Relaxed structures: amorphous SiO2/HfO2 with an oxide layer of 75% Sc and 25% Dy

Each slab has the added oxide between SiO2 below and HfO2 above. Learned potentials melted, quenched and relaxed it. DFT then relaxed only its middle, for up to 12 steps.

A slab (Dy2Hf24O108Sc6Si24), relaxed in r2SCAN:
164
Lattice="10.5 0 0 0 10.5 0 0 0 29" pbc="T T F"
O 6.786 10.088 5.28
O 1.712 0.873 5.409
O 9.535 0.22 5.485
O 4.285 0.281 5.473
O 4.627 8.132 5.54
O 7.779 2.079 5.84
O 3.583 2.873 5.832
O 4.343 5.45 5.787
O 2.183 6.984 5.855
Si 5.308 9.598 5.891
Si 8.001 0.454 6.018
Si 3.167 1.306 6.041
Si 0.483 0.132 6.22
O 9.868 6.897 6.164
Si 3.774 6.914 6.251
O 8.024 4.979 6.431
O 0.832 9.074 6.494
Si 4.42 4.039 6.615
Si 0.841 7.464 6.643
Si 7.532 3.424 6.763
O 5.934 3.531 6.822
Si 8.569 6.41 7.054
O 7.524 7.674 7.296
O 5.565 9.463 7.488
O 7.997 10.326 7.547
O 3.092 1.121 7.646
O 0.487 0.898 7.667
O 3.866 6.94 7.896
Si 7.041 9.083 8.049
O 8.294 2.97 8.115
O 3.903 4.361 8.129
O 1.005 6.893 8.167
Si 1.804 0.98 8.612
O 9.058 6.115 8.564
Si 3.947 5.738 9.002
O 0.092 4.362 9.191
Si 0.04 6.018 9.15
Si 9.115 3.49 9.44
O 1.886 2.221 9.605
O 6.88 9.244 9.608
O 1.874 10.103 9.596
O 5.255 5.987 9.932
O 2.676 5.644 10.021
O 8.051 4.48 10.171
O 9.731 2.482 10.52
O 0.075 6.504 10.674
Sc 1.057 3.237 10.928
O 8.306 7.714 11.026
Si 1.581 9.372 11.033
Si 7.121 8.771 11.107
O 0.005 9.041 11.217
O 2.307 7.908 11.308
Si 2.539 6.303 11.535
Si 5.418 6.464 11.488
O 6.374 3.073 11.619
Si 7.399 4.282 11.621
Si 9.805 7.623 11.62
O 5.775 8.026 11.616
O 4.316 1.076 11.915
O 7.377 10.058 12.027
O 6.661 5.652 12.145
O 4.021 6.218 12.246
O 1.969 10.336 12.294
Hf 6.247 1.221 12.381
O 1.701 5.173 12.358
O 2.154 2.451 12.522
O 8.642 4.205 12.695
Si 2.979 1.046 12.769
O 9.706 7.214 13.142
O 7.926 1.817 13.534
O 5.674 0.227 13.934
Si 8.905 3.043 13.852
Sc 2.227 3.962 13.951
O 0.008 2.84 14.199
O 3.07 0.822 14.417
Dy 8.245 6.166 14.371
Sc 7.701 9.952 14.415
O 4.083 3.76 14.459
O 9.562 10.206 14.475
O 6.141 5.387 15.049
O 7.15 7.999 15.022
Dy 0.864 0.218 15.145
O 8.566 3.974 15.161
Si 5.11 4.244 15.623
Hf 4.826 0.212 15.734
O 4.388 8.871 15.723
O 1.659 4.672 15.8
O 6.98 0.607 15.903
O 9.931 6.157 15.93
Sc 5.474 7.179 15.934
Hf 10.32 3.82 16.237
O 0.884 8.65 16.185
O 5.75 2.937 16.403
O 0.8 1.954 16.592
O 4.307 5.242 16.695
Si 10.394 7.47 16.757
O 3.285 0.281 17.538
Hf 7.116 1.798 17.499
O 8.746 3.102 17.585
O 9.063 7.935 17.599
Hf 2.437 5.328 17.657
O 3.444 7.204 17.837
O 6.19 7.382 17.761
O 5.796 10.384 17.761
Sc 2.312 8.863 17.86
O 8.444 0.21 17.979
O 3.104 3.388 18.005
O 0.848 7.017 18.096
O 0.518 4.377 18.158
Hf 1.945 1.718 18.255
Hf 7.283 8.991 18.265
O 0.927 10.211 18.578
O 5.767 2.048 19.084
Hf 4.615 0.106 19.407
Hf 9.58 3.588 19.374
Hf 4.608 3.688 19.426
O 5.735 5.277 19.45
Hf 4.824 7.055 19.351
Hf 9.757 0.315 19.462
Sc 9.722 7.107 19.452
O 0.453 2.038 19.555
O 3.183 5.398 19.753
O 8.806 5.427 19.837
O 5.929 8.9 19.791
O 3.305 9.004 19.755
O 3.3 1.721 19.92
O 8.454 1.927 19.928
O 8.702 8.905 19.884
O 4.482 0.149 21.523
O 9.731 0.147 21.521
O 9.733 3.648 21.52
O 4.482 3.652 21.524
O 9.732 7.147 21.52
O 4.483 7.151 21.522
O 1.954 0.15 21.718
O 7.203 0.148 21.716
O 1.954 3.648 21.719
O 7.205 3.647 21.718
O 1.954 7.15 21.717
O 7.203 7.147 21.716
Hf 3.066 1.899 22.007
Hf 8.316 1.898 22.003
Hf 3.067 5.401 22.007
Hf 8.318 5.398 22.003
Hf 3.068 8.9 22.006
Hf 8.316 8.899 22.003
Hf 0.481 0.147 23.107
Hf 5.731 0.147 23.107
Hf 0.479 3.647 23.106
Hf 5.731 3.648 23.108
Hf 0.479 7.147 23.106
Hf 5.73 7.147 23.107
O 1.625 1.897 23.53
O 4.433 1.901 23.481
O 6.875 1.898 23.529
O 9.682 1.901 23.478
O 1.624 5.398 23.529
O 4.433 5.404 23.482
O 6.875 5.397 23.528
O 9.683 5.399 23.479
O 1.625 8.898 23.53
O 4.434 8.901 23.482
O 6.876 8.897 23.526
O 9.683 8.899 23.478

A slab (Dy2Hf24O108Sc6Si24), relaxed in r2SCAN:
164
Lattice="10.5 0 0 0 10.5 0 0 0 29" pbc="T T F"
O 10.209 9.089 5.485
O 7.659 10.104 5.476
O 9.969 1.146 5.573
O 5.818 1.536 5.59
O 5.078 9.391 5.55
O 4.571 6.675 5.666
O 2.568 8.235 5.686
O 1.618 2.688 5.836
O 4.926 4.071 6.037
Si 9.177 10.267 6.006
Si 6.171 0 6.051
O 2.42 5.132 6.077
Si 4.148 8.184 6.14
O 7.561 3.459 6.225
Si 1.2 8.951 6.199
O 1.77 10.483 6.211
Si 0.911 1.338 6.342
Si 6.017 2.934 6.429
Si 4.015 5.354 6.454
Si 1.333 4.062 6.67
O 10.188 4.301 6.677
Si 8.727 3.839 7.314
O 0.701 8.116 7.504
O 9.097 10.41 7.646
O 6.209 0.022 7.681
O 4.386 8.223 7.762
O 0.667 1.459 7.941
O 5.759 2.565 8
O 4.184 5.686 8.063
O 1.819 3.884 8.192
O 8.077 5.046 8.175
O 8.884 2.545 8.287
Si 9.695 1.157 8.532
Si 5.887 1.155 8.791
Si 4.749 7.035 8.823
O 6.361 6.863 9.033
Si 0.97 7.788 9.038
O 1.109 6.162 9.236
Si 7.467 5.75 9.535
Si 1.256 4.532 9.583
O 4.598 0.926 9.715
O 7.211 1.069 9.68
O 2.2 8.625 9.722
O 9.968 0.689 10.029
O 10.265 8.518 9.99
O 10.343 3.796 10.076
O 4.291 7.412 10.311
O 8.782 6.266 10.35
O 2.309 3.952 10.63
O 6.681 4.801 10.612
Si 9.876 9.801 10.907
Si 3.198 8.407 10.975
Si 7.51 0.859 11.231
Si 4.533 0.784 11.326
Si 9.694 3.162 11.434
O 8.314 9.957 11.438
O 8.32 2.228 11.619
O 3.903 9.794 11.589
O 4.357 4.694 11.745
Si 9.565 6.032 11.782
O 3.689 2.016 11.934
Si 3.195 3.591 11.913
O 0.657 5.964 11.881
O 6.05 0.768 11.962
Si 5.925 4.908 12.079
O 0.293 10.118 12.216
O 0.25 2.3 12.293
O 9.123 4.454 12.259
O 2.791 7.727 12.359
O 6.187 6.342 12.818
O 9.01 7.142 12.79
O 6.302 3.722 13.092
Si 0.164 0.923 13.228
O 2.416 3.903 13.294
Sc 2.049 6.093 13.393
Dy 4.595 8.148 13.739
O 9.188 0.962 13.947
O 6.735 8.823 13.965
Dy 7.997 3.15 14.113
Hf 7.645 6.934 14.19
O 1.317 1.058 14.301
O 3.874 6.215 14.307
Sc 7.722 10.29 14.747
O 8.553 5.141 14.796
O 6.721 1.459 14.987
Sc 2.063 2.764 15.018
O 1.177 6.953 15
O 3.429 8.795 15.37
O 8.873 7.692 15.672
O 0.901 4.209 15.779
Sc 10.142 5.901 15.778
Sc 5.168 2.396 15.877
O 3.588 3.81 15.941
Sc 4.744 5.533 15.907
O 6.266 6.959 15.932
O 3.49 1.262 16.132
O 6.333 4.137 16.186
Hf 2.27 7.868 16.537
O 7.61 9.786 16.774
O 3.267 6.194 17.146
Hf 7.598 7.7 17.286
O 0.987 9.459 17.277
O 8.775 2.392 17.447
O 1.327 2.287 17.544
Hf 2.14 4.49 17.535
Hf 2.43 0.492 17.617
O 8.415 5.814 17.628
O 0.681 6.08 17.552
O 6.127 2.103 17.653
Hf 7.557 3.992 17.853
Hf 7.673 0.764 18.031
O 3.346 9.016 18.082
O 3.682 3.796 18.632
O 9.1 7.921 18.81
O 6.232 8.165 18.777
O 3.929 0.82 18.949
Hf 10.407 2.412 19.008
O 9.283 0.506 19.123
Hf 0.074 9.286 19.103
Hf 4.933 2.555 19.231
Hf 10.046 5.992 19.154
Hf 4.862 9.469 19.221
O 9.186 4.078 19.251
O 1.139 4.186 19.436
O 1.263 0.559 19.537
O 6.478 3.941 19.521
O 6.411 0.458 19.581
O 1.039 7.596 19.657
O 10.482 2.348 21.219
O 5.233 2.35 21.223
O 5.236 5.848 21.222
O 10.487 5.851 21.221
O 5.236 9.351 21.223
O 10.485 9.352 21.222
O 2.511 2.35 21.421
O 7.761 2.349 21.418
O 2.514 5.848 21.419
O 7.764 5.849 21.416
O 2.514 9.35 21.419
O 7.762 9.35 21.426
Hf 1.4 0.598 21.704
Hf 6.65 0.599 21.708
Hf 1.4 4.099 21.706
Hf 6.65 4.099 21.705
Hf 1.402 7.599 21.705
Hf 6.651 7.599 21.707
Hf 3.986 2.349 22.81
Hf 9.237 2.348 22.806
Hf 3.988 5.848 22.809
Hf 9.236 5.848 22.807
Hf 3.987 9.349 22.808
Hf 9.24 9.348 22.81
O 0.035 0.6 23.179
O 2.842 0.6 23.232
O 5.284 0.601 23.181
O 8.094 0.601 23.234
O 0.033 4.099 23.176
O 2.841 4.1 23.234
O 5.283 4.098 23.179
O 8.092 4.099 23.229
O 0.035 7.6 23.178
O 2.844 7.6 23.231
O 5.284 7.597 23.18
O 8.093 7.596 23.233

A slab (Dy2Hf24O108Sc6Si24), relaxed in r2SCAN:
164
Lattice="10.5 0 0 0 10.5 0 0 0 29" pbc="T T F"
O 7.376 3.233 5.123
O 6.539 0.26 5.531
Si 7.037 1.801 5.908
O 9.09 5.178 6.023
O 6.461 5.6 6.077
Si 7.638 4.477 6.164
O 8.537 1.467 6.436
O 4.227 7.091 6.537
O 10.352 9.984 6.492
O 5.668 2.308 6.648
O 6.605 8.215 6.596
O 0.634 2.072 6.716
Si 6.073 9.755 6.747
O 10.481 7.232 6.751
Si 5.798 6.813 6.906
O 4.453 9.65 6.885
Si 9.944 0.983 7.022
O 2.06 8.692 7.018
O 3.15 3.108 7.113
O 0.946 4.693 7.125
Si 10.15 5.696 7.148
Si 0.469 8.68 7.268
Si 3.575 8.362 7.354
Si 1.544 3.213 7.454
O 7.687 3.846 7.662
Si 4.573 2.698 7.774
O 6.627 10.364 8.163
O 5.784 6.479 8.513
O 9.738 0.863 8.623
O 9.519 5.755 8.642
O 4.537 1.378 8.73
O 5.279 3.87 8.688
O 3.736 7.984 8.944
O 0.088 8.867 8.85
O 1.504 2.949 9.042
Si 6.876 3.673 9.046
Si 5.978 0.838 9.295
O 6.946 2.119 9.604
Si 4.701 6.887 9.645
Si 10.425 10.281 9.648
O 1.447 0.336 9.861
O 7.529 4.734 10.073
O 3.709 5.709 10.139
Si 1.768 1.877 10.233
Si 9.049 5.356 10.177
O 5.569 10.405 10.504
O 3.254 2.073 10.829
O 9.92 4.202 10.863
O 5.489 7.413 10.979
O 9.615 10.132 11.052
O 9.163 6.562 11.272
O 0.791 2.23 11.445
O 1.799 4.777 11.715
Si 3.306 5.316 11.655
Si 0.529 3.747 11.948
Si 5.741 0.082 12.069
O 4.304 4.108 12.134
O 7.319 0.101 12.328
Si 3.793 2.563 12.259
Si 4.953 7.628 12.504
Si 8.824 10.026 12.475
O 5.043 1.478 12.59
O 3.584 6.676 12.568
O 5.005 9.284 12.708
Si 9.265 6.853 12.889
O 8.69 8.443 12.931
O 2.837 2.398 13.523
O 0.217 3.637 13.492
O 0.173 7.1 13.711
O 9.431 0.203 13.815
O 5.706 7.21 13.85
O 8.385 5.919 13.851
Dy 4.412 1.45 14.896
Sc 9.838 8.694 14.916
O 6.455 0.636 14.993
O 5.19 3.557 15.059
Sc 6.116 9.035 15.051
O 4.122 9.729 15.143
Hf 1.319 3.213 15.157
O 2.512 4.894 15.183
Dy 4.59 5.88 15.369
Hf 8.329 0.895 15.609
Sc 8.658 5.252 15.713
Sc 1.186 6.323 15.657
O 1.011 9.198 15.734
O 8.116 9.363 15.685
O 10.194 1.938 15.945
O 0.006 4.661 15.861
O 2.636 1.806 16.02
O 7.604 2.862 16.216
O 9.725 7.084 16.294
O 3 7.363 16.317
Si 6.137 3.549 16.373
O 6.551 5.167 16.386
O 5.807 7.678 16.412
Hf 2.771 9.437 16.51
O 4.259 0.208 17.648
O 5.102 3.032 17.57
O 8.677 0.602 17.7
O 1.418 3.25 17.744
O 1.42 0.568 17.941
Hf 10.378 1.85 17.928
O 4.673 5.592 17.946
Sc 3.149 1.97 17.962
O 8.356 5.574 17.981
O 1.225 6.098 18
Hf 6.46 6.794 18.04
Hf 9.826 6.991 18.331
Sc 3.233 6.917 18.387
O 7.944 8.137 18.584
O 2.615 8.801 18.587
O 5.058 7.996 19.005
O 9.938 3.308 19.295
O 10.273 8.69 19.271
Hf 8.427 9.937 19.345
Hf 1.362 4.503 19.382
Hf 4.756 9.89 19.396
O 3.157 3.307 19.549
Hf 4.949 4.217 19.465
O 6.683 3.196 19.626
Hf 8.239 4.336 19.616
Hf 1.321 9.939 19.579
O 6.582 0.131 19.838
O 10.095 0.645 19.934
O 6.544 5.75 19.941
O 3.1 0.496 20.037
O 2.956 5.8 20.016
O 10.063 5.784 19.999
O 1.325 4.582 21.63
O 4.819 4.582 21.629
O 8.322 4.587 21.624
O 1.319 9.833 21.627
O 4.828 9.834 21.625
O 8.318 9.835 21.627
O 1.321 1.858 21.827
O 4.824 1.858 21.82
O 8.322 1.863 21.811
O 1.324 7.107 21.822
O 4.822 7.11 21.818
O 8.321 7.11 21.82
Hf 3.071 0.745 22.11
Hf 6.574 0.742 22.109
Hf 10.069 0.745 22.11
Hf 3.072 5.993 22.114
Hf 6.571 5.994 22.109
Hf 10.071 5.996 22.11
Hf 1.321 3.331 23.214
Hf 4.824 3.327 23.211
Hf 8.322 3.329 23.206
Hf 1.322 8.579 23.21
Hf 4.823 8.579 23.209
Hf 8.321 8.579 23.211
O 3.073 2.18 23.637
O 6.576 2.178 23.634
O 10.067 2.181 23.637
O 3.071 4.621 23.588
O 6.57 4.62 23.58
O 10.07 4.623 23.581
O 3.073 7.431 23.638
O 6.57 7.429 23.637
O 10.071 7.431 23.636
O 3.072 9.872 23.579
O 6.571 9.871 23.585
O 10.066 9.872 23.582

A slab (Dy2Hf24O108Sc6Si24), relaxed in r2SCAN:
164
Lattice="10.5 0 0 0 10.5 0 0 0 29" pbc="T T F"
O 6.931 1.698 5.368
O 6.355 4.455 5.598
O 7.755 9.486 5.592
O 8.863 3.273 5.717
O 6.727 7.056 5.867
Si 7.271 3.165 6.012
O 9.401 7.14 5.955
Si 6.895 0.259 6.17
O 0.881 2.665 6.205
O 5.298 10.439 6.172
O 4.234 6.1 6.282
Si 8.002 7.991 6.254
Si 5.842 5.8 6.413
O 1.516 6.285 6.421
O 3.029 1.208 6.79
O 3.01 3.944 6.812
Si 10.006 3.238 6.854
Si 2.876 5.554 7.006
Si 10.464 6.344 6.961
Si 2.219 2.569 7.124
O 10.113 4.796 7.3
Si 4.367 0.51 7.375
O 7.133 3.147 7.625
O 7.339 0.576 7.728
O 8.03 8.326 7.839
O 6.109 5.636 8
O 9.803 2.257 8.173
O 5.075 1.674 8.278
O 4.183 9.731 8.338
O 10.271 7.116 8.385
Si 6.678 1.872 8.495
O 2.779 5.827 8.606
O 1.797 2.549 8.704
Si 8.895 7.682 9.043
O 5.204 7.45 9.303
Si 0.324 2.86 9.388
Si 6.326 6.306 9.446
O 7.931 6.514 9.518
Si 4.607 8.892 9.619
O 0.733 4.418 9.739
Si 2.23 5.047 9.918
O 7.015 2.02 10.038
O 3.472 4.033 10.308
O 5.872 9.673 10.258
O 9.285 8.55 10.401
O 3.4 8.764 10.689
O 10.119 2.372 10.757
O 6.214 5.72 10.963
O 2.038 6.009 11.199
O 8.5 4.463 11.414
Si 6.641 2.08 11.597
Si 4.088 3.745 11.769
Si 6.097 9.8 11.842
O 5.693 3.358 11.922
Si 9.274 3.132 11.961
Si 7.489 5.587 12.037
Si 8.824 8.474 11.988
O 5.763 0.847 12.151
O 8.337 6.966 12.246
O 7.607 9.511 12.178
Si 3.469 8.856 12.316
O 8.016 2.157 12.407
O 3.329 2.597 12.532
O 4.072 5.142 12.629
Si 2.671 5.997 12.686
O 5.08 8.881 12.689
O 2.807 10.194 12.841
O 2.864 7.557 13.044
O 10.148 3.419 13.226
O 9.728 8.966 13.281
O 6.979 5.266 13.537
O 1.834 5.356 13.873
Hf 3.401 1.188 13.985
Sc 5.797 3.837 14.318
O 5.265 1.799 14.622
O 1.827 2.125 14.698
Sc 0.633 3.8 14.825
Si 9.164 9.435 14.786
O 8.28 0.298 14.899
O 8.153 8.304 15.385
O 10.36 5.792 15.453
O 7.165 3.263 15.625
O 4.444 4.516 15.622
O 3.058 0.122 15.71
Sc 1.819 6.395 15.651
Sc 8.582 6.392 15.734
Hf 6.84 1.289 15.841
O 3.574 7.455 15.804
O 10.469 9.56 15.818
Sc 1.214 0.983 16.22
Sc 5.118 6.345 16.256
O 10.491 2.632 16.467
O 1.869 4.549 16.495
O 6.98 5.615 16.549
O 5.844 0.017 17.104
Dy 3.757 9.251 17.192
Hf 3.628 3.797 17.408
O 7.947 1.842 17.53
O 1.627 7.328 17.547
O 2.238 2.21 17.688
O 5.371 2.664 17.66
Hf 7.18 3.855 17.681
O 9.052 7.352 17.668
O 5.541 7.841 17.689
O 9.089 4.473 17.938
Hf 0.167 8.736 17.852
Dy 7.368 9.049 17.93
O 4.693 5.386 18.042
O 1.596 10.166 18.025
Hf 0.55 3.748 18.079
O 9.342 10.098 18.414
O 2.395 4.587 18.877
O 3.938 10.471 19.138
Hf 5.51 1.268 19.197
Hf 8.705 1.258 19.3
O 7.049 5.245 19.287
Hf 8.875 6.151 19.315
Hf 5.536 6.657 19.344
Hf 2.293 1.102 19.364
Hf 1.884 6.442 19.373
O 7.078 0.036 19.546
O 0.208 2.236 19.553
O 0.177 5.28 19.571
O 3.779 2.44 19.819
O 7.172 2.629 19.782
O 3.658 7.476 19.773
O 7.286 7.734 19.768
O 0.263 7.878 19.753
O 1.956 1.336 21.437
O 5.458 1.337 21.436
O 8.954 1.331 21.434
O 1.95 6.585 21.434
O 5.457 6.587 21.432
O 8.959 6.58 21.432
O 1.957 3.861 21.625
O 5.456 3.863 21.623
O 8.956 3.856 21.628
O 1.956 9.111 21.626
O 5.456 9.113 21.623
O 8.957 9.108 21.625
Hf 0.206 2.743 21.917
Hf 3.706 2.746 21.918
Hf 7.205 2.743 21.919
Hf 0.205 7.991 21.919
Hf 3.704 7.997 21.915
Hf 7.205 7.995 21.913
Hf 1.956 0.078 23.018
Hf 5.457 0.079 23.017
Hf 8.956 0.077 23.017
Hf 1.956 5.329 23.016
Hf 5.456 5.33 23.014
Hf 8.956 5.328 23.017
O 0.204 1.368 23.389
O 3.706 1.371 23.388
O 7.206 1.37 23.393
O 0.207 4.178 23.443
O 3.706 4.18 23.443
O 7.203 4.181 23.443
O 0.203 6.619 23.393
O 3.704 6.621 23.384
O 7.205 6.622 23.385
O 0.206 9.428 23.445
O 3.707 9.429 23.445
O 7.205 9.429 23.44

A slab (Dy2Hf24O108Sc6Si24), relaxed in r2SCAN:
164
Lattice="10.5 0 0 0 10.5 0 0 0 29" pbc="T T F"
O 0.493 5.216 5.255
O 2.573 7.153 5.443
O 10.473 7.84 5.698
O 10.097 2.412 5.859
Si 1.056 6.641 5.881
O 5.292 7.533 5.963
O 3.752 9.564 5.995
O 7.954 8.522 6.108
Si 0.107 3.94 6.247
O 7.368 5.939 6.323
Si 3.743 7.962 6.295
O 5.491 1.182 6.462
Si 6.806 7.455 6.579
O 10.063 10.273 6.585
O 2.925 1.389 6.734
Si 9.496 8.738 6.651
Si 4.159 0.345 6.887
O 8.011 1.134 6.995
Si 9.605 1.288 6.967
O 1.523 3.655 6.951
O 6.892 3.44 7.116
O 9.396 4.462 7.185
Si 7.82 4.749 7.348
Si 6.64 1.864 7.393
O 1.114 6.364 7.473
Si 2.595 2.684 7.625
O 3.906 3.559 7.944
O 3.295 7.754 7.86
O 6.683 7.696 8.19
O 9.544 8.254 8.212
O 5.128 5.672 8.412
O 4.412 10.347 8.424
O 10.08 1.79 8.461
Si 2.109 6.927 8.605
O 7.615 5.301 8.867
O 6.284 1.548 8.958
O 2.072 2.208 9.061
Si 4.027 4.717 9.065
Si 6.416 6.373 9.075
O 2.728 5.639 9.391
O 1.268 7.905 9.586
Si 5.318 0.438 9.666
Si 0.6 2.124 9.717
Si 10.122 8.105 9.67
O 9.601 9.537 10.236
O 4.443 3.969 10.428
O 6.189 9.832 10.505
O 0.275 3.462 10.642
O 6.145 6.606 10.637
O 9.518 6.945 10.573
O 0.756 0.928 10.785
O 4.369 1.098 10.831
Si 10.162 10.436 11.438
Si 3.932 4.086 11.941
Si 5.504 6.688 12.107
Si 6.28 9.451 12.101
Si 0.722 3.935 12.151
O 2.365 3.918 12.22
O 9.069 0.733 12.265
O 5.138 8.255 12.344
O 4.285 5.629 12.361
O 0.39 9.281 12.369
Si 4.46 1.226 12.451
Dy 9.514 7.391 12.588
O 0.391 5.451 12.696
O 7.69 8.963 12.727
O 4.641 2.867 12.804
O 5.788 0.326 12.921
O 6.614 6.232 13.168
O 3.237 0.629 13.297
O 0.215 2.938 13.309
Sc 1.754 9.793 13.823
Sc 8.626 0.086 14.059
Sc 1.584 5.956 14.401
O 0.686 7.775 14.385
O 0.333 0.509 14.483
O 8.584 6.57 14.579
Si 10.325 2.098 14.655
Si 6.946 6.535 14.734
O 8.726 1.859 14.839
O 3.454 6.012 15.096
O 3.203 9.213 15.186
O 6.294 7.952 15.263
O 6.367 5.362 15.644
Sc 4.186 0.542 15.69
O 3.143 2.215 15.73
Dy 4.551 3.936 15.702
O 8.722 9.207 15.735
O 0.511 2.748 15.933
Hf 9.8 7.481 15.903
Sc 4.231 7.679 15.932
O 5.751 1.977 16.027
O 0.62 5.759 16.09
O 5.341 10.045 17.125
Hf 7.135 9.022 17.175
Hf 1.863 2.259 17.314
O 2.947 4.229 17.334
O 8.282 7.131 17.298
O 2.925 0.312 17.419
O 7.843 0.494 17.57
Hf 6.904 2.299 17.604
O 8.094 3.93 17.57
O 5.609 7.433 17.645
O 2.879 7.554 17.586
O 5.5 4.008 17.691
O 0.314 7.794 17.652
Sc 6.829 5.648 17.877
Hf 1.609 5.666 17.924
O 0.473 0.634 18.024
Hf 1.657 9.338 18.154
O 0.709 3.72 18.387
Hf 4.4 0.321 19.016
O 8.21 9.043 19.007
Hf 9.29 0.321 19.072
O 3.161 2.215 19.101
Hf 9.385 4.061 19.121
Hf 4.126 4.012 19.15
Hf 9.386 7.413 19.184
Hf 4.317 7.473 19.201
O 5.78 1.934 19.337
O 8.761 2.19 19.426
O 3.038 5.73 19.413
O 8.259 5.749 19.435
O 0.32 5.868 19.529
O 3.037 9.261 19.525
O 5.562 5.723 19.625
O 0.253 9.196 19.674
O 5.552 9.191 19.651
O 9.723 0.447 21.256
O 4.472 0.45 21.26
O 9.724 3.949 21.252
O 4.472 3.954 21.262
O 9.721 7.448 21.253
O 4.472 7.45 21.263
O 7.002 0.446 21.446
O 7.003 3.947 21.447
O 1.752 0.447 21.459
O 1.754 3.945 21.456
O 1.753 7.448 21.458
O 6.999 7.444 21.454
Hf 0.64 2.196 21.741
Hf 5.887 2.196 21.737
Hf 0.64 5.697 21.738
Hf 5.885 5.694 21.745
Hf 0.639 9.196 21.741
Hf 5.887 9.197 21.74
Hf 3.226 0.446 22.848
Hf 8.473 0.444 22.838
Hf 3.225 3.946 22.849
Hf 8.475 3.944 22.837
Hf 3.225 7.447 22.849
Hf 8.476 7.443 22.839
O 4.522 2.2 23.214
O 9.771 2.199 23.212
O 4.522 5.697 23.224
O 9.771 5.694 23.209
O 4.524 9.199 23.218
O 9.772 9.193 23.212
O 2.08 2.197 23.273
O 7.329 2.194 23.261
O 2.079 5.697 23.269
O 7.33 5.692 23.267
O 2.081 9.197 23.272
O 7.331 9.197 23.262

A slab (Dy2Hf24O108Sc6Si24), relaxed in r2SCAN:
164
Lattice="10.5 0 0 0 10.5 0 0 0 29" pbc="T T F"
O 1.396 0.926 5.305
O 4.021 1.155 5.347
O 2.792 8.955 5.352
O 6.609 2.054 5.5
O 0.823 3.657 5.611
Si 2.76 0.124 5.765
O 9.337 1.757 5.752
O 4.261 6.503 5.802
O 4.731 3.863 5.875
Si 0.438 2.083 5.995
Si 5.057 2.26 6.033
O 1.676 6.366 6.199
Si 2.963 7.455 6.183
O 9.622 5.495 6.412
Si 7.914 2.068 6.506
Si 0.707 5.04 6.549
Si 5.08 5.308 6.6
O 6.716 5.609 6.613
O 8.079 3.522 7.21
Si 8.201 5.135 7.182
O 2.84 0.066 7.384
O 0.707 1.94 7.577
O 5.08 1.998 7.646
O 7.493 1.018 7.696
O 3.342 8.028 7.66
O 5.368 9.921 7.959
O 1.086 4.467 8.061
O 4.499 5.243 8.13
Si 3.788 9.513 8.153
Si 6.01 0.874 8.375
O 8.447 5.785 8.639
Si 0.792 3.009 8.78
O 9.768 2.929 9.458
O 0.282 6.705 9.723
Si 9.155 6.763 9.702
O 3.5 9.538 9.743
Si 4.839 5.623 9.751
O 8.671 8.314 9.837
O 1.808 2.445 9.891
O 5.973 1.039 9.951
O 4.756 7.236 9.973
O 9.492 0.343 10.334
O 6.283 5.246 10.464
Si 9.282 1.901 10.648
O 3.752 4.822 10.666
Si 3.832 8.316 10.758
Si 9.293 9.334 11.011
O 8.732 5.971 11.063
Si 0.94 7.243 11.161
O 2.52 7.488 11.153
O 7.82 2.218 11.264
O 0.256 8.703 11.327
Si 6.245 1.732 11.381
Si 1.551 2.125 11.462
O 10.438 2.464 11.75
O 5.183 2.9 11.663
Si 7.215 5.756 11.747
O 1.736 0.621 11.977
Si 3.945 3.91 12.016
O 4.424 8.97 12.11
O 2.519 3.109 12.257
Sc 9.929 4.6 12.313
O 0.651 6.123 12.273
O 8.494 9.452 12.368
O 5.997 0.632 12.527
O 6.776 7.086 12.451
O 7.818 4.621 12.789
Si 4.961 10.072 13.199
O 4.159 4.637 13.407
Si 2.024 0.131 13.508
O 3.619 0.344 13.746
O 1.584 9.1 13.804
O 10.203 3.9 14.046
Dy 7.594 8.387 14.02
O 5.686 9.305 14.39
O 1.087 0.945 14.615
Sc 2.902 7.745 14.801
Dy 8.192 4.564 15.002
O 7.19 6.522 15.125
Sc 3.746 4.686 15.339
O 4.418 6.622 15.366
Sc 0.495 2.793 15.469
O 1.825 6.244 15.541
O 9.648 6.01 15.748
Sc 0.533 9.698 15.66
O 9.191 9.073 15.89
O 2.24 3.536 16.078
O 5.693 4.281 16.083
O 2.348 8.97 16.195
O 9.178 3.111 16.251
Si 0.512 6.202 16.493
Hf 5.992 6.284 16.539
O 0.531 7.509 17.536
O 0.587 5.051 17.742
O 7.139 7.665 17.675
O 0.447 10.087 17.776
O 0.506 2.429 17.878
O 4.001 2.439 17.946
O 3.955 4.996 17.862
O 7.366 5.029 17.863
O 4.144 7.622 17.899
O 7.399 2.455 18.034
Hf 9.014 8.896 17.958
O 7.364 10.133 18.018
O 4.016 10.127 18.093
Hf 2.284 3.54 18.187
Hf 9.136 3.497 18.214
Hf 5.7 3.576 18.239
Hf 2.359 8.852 18.203
Hf 5.675 8.903 18.485
Hf 0.458 0.94 19.416
O 9.214 7.397 19.351
Hf 7.458 1.018 19.506
Hf 3.962 1.067 19.507
Hf 3.974 6.232 19.482
Hf 0.415 6.257 19.483
Sc 7.463 6.273 19.51
O 2.178 7.357 19.582
O 2.193 2.098 19.686
O 9.245 2.093 19.685
O 5.697 2.127 19.768
O 9.316 4.855 19.845
O 5.71 7.406 19.837
O 9.238 10.073 19.807
O 2.184 4.832 19.867
O 5.633 4.825 19.879
O 2.131 10.078 19.88
O 5.731 10.154 20.023
O 0.452 0.735 21.583
O 3.962 0.735 21.585
O 7.452 0.735 21.585
O 0.456 5.986 21.582
O 3.96 5.984 21.584
O 7.454 5.985 21.584
O 0.456 3.455 21.772
O 3.958 3.454 21.774
O 7.461 3.455 21.776
O 0.452 8.706 21.786
O 3.956 8.705 21.783
O 7.45 8.704 21.784
Hf 2.208 4.569 22.061
Hf 5.709 4.572 22.061
Hf 9.208 4.569 22.062
Hf 2.204 9.817 22.067
Hf 5.704 9.822 22.072
Hf 9.201 9.818 22.069
Hf 0.454 1.982 23.166
Hf 3.956 1.983 23.167
Hf 7.456 1.984 23.169
Hf 0.453 7.229 23.172
Hf 3.955 7.23 23.172
Hf 7.451 7.229 23.173
O 2.204 0.683 23.539
O 5.705 0.687 23.548
O 9.202 0.684 23.542
O 2.204 5.93 23.538
O 5.705 5.932 23.542
O 9.205 5.932 23.54
O 2.205 3.125 23.585
O 5.707 3.129 23.587
O 9.209 3.127 23.591
O 2.204 8.373 23.595
O 5.701 8.376 23.601
O 9.2 8.373 23.596
